Relaxed structures: In0.25Ga0.75As/In0.5Al0.5P on GaAs(001)

Each layer is strained to the substrate's lattice, and an alloy is one quasirandom cell.

A superlattice of the two layers (Al12As24Ga17In19P24), relaxed in r2SCAN:
96
Lattice="7.9917 0 0 0 7.9917 0 0 0 34.6335" pbc="T T T"
Ga 7.932 4.007 0.698
Ga 4.064 7.978 0.725
In 7.933 7.972 0.697
Ga 4.052 4.005 0.752
As 1.981 4.019 2.028
As 2.091 7.971 2.101
As 6.005 3.989 2.246
As 5.914 0.008 2.321
In 2.006 2.019 3.664
Ga 5.983 2.015 3.724
In 2.007 5.973 3.707
Ga 5.983 5.979 3.687
As 4.072 2.007 5.232
As 7.914 1.997 5.217
As 4.104 5.982 5.213
As 7.883 5.994 5.198
Ga 4.042 4.007 6.618
Ga 7.94 4.008 6.62
Ga 4.044 7.978 6.621
Ga 7.943 7.978 6.62
As 2.007 4.08 7.95
As 1.997 7.903 7.968
As 5.995 0.003 8.098
As 5.978 3.992 8.081
In 2.017 2.005 9.496
Ga 5.981 2.009 9.498
Ga 2.015 5.979 9.473
Ga 5.984 5.982 9.49
As 7.986 5.91 10.868
As 4.012 6.002 10.937
As 4.106 1.985 11.029
As 7.887 2.083 10.961
Ga 4.041 4.013 12.378
Ga 7.933 4.018 12.408
Ga 4.058 7.971 12.422
In 7.94 7.968 12.436
As 2.006 3.987 13.7
As 2.104 0.012 13.829
As 5.964 4.021 13.902
As 5.899 7.975 14.03
In 2.038 2.041 15.408
Ga 5.948 2.037 15.375
In 2.038 5.955 15.367
Ga 5.947 5.961 15.406
As 7.903 5.9 16.829
As 7.878 2.093 16.851
As 4.109 2.014 16.977
As 4.079 5.98 16.956
Al 7.936 4.011 18.341
Al 4.04 4.01 18.374
Al 4.046 7.979 18.359
In 7.936 7.979 18.365
P 1.987 3.994 19.576
P 2.107 0.006 19.689
P 5.994 4.09 19.732
P 5.873 7.901 19.845
In 2.036 2.036 21.184
In 5.959 2.033 21.225
In 2.033 5.961 21.177
Al 5.961 5.962 21.191
P 7.887 5.993 22.54
P 0.013 1.996 22.672
P 4.106 5.877 22.656
P 3.986 2.105 22.788
Al 4.024 4.03 24.135
In 7.956 4.035 24.137
In 4.027 7.951 24.132
In 7.955 7.95 24.135
P 2.105 4.114 25.502
P 5.878 3.999 25.613
P 1.995 7.885 25.616
P 5.992 0.002 25.726
In 2.034 2.035 26.967
Al 5.961 2.03 26.974
Al 2.029 5.964 26.958
Al 5.962 5.966 26.965
P 0.002 5.875 28.212
P 7.885 2.111 28.331
P 3.994 6 28.323
P 4.108 1.991 28.442
Al 4.019 4.031 29.674
Al 7.963 4.033 29.693
Al 4.024 7.955 29.711
In 7.963 7.952 29.678
P 2.011 4.003 30.933
P 5.973 4.123 31.023
P 5.897 7.873 31.148
P 2.093 7.99 31.056
In 2.046 2.042 32.532
In 5.96 2.04 32.473
In 2.042 5.955 32.546
Al 5.961 5.955 32.526
P 7.878 5.888 33.895
P 7.971 2.098 33.966
P 4.122 5.973 34.027
P 4.035 2.01 34.096
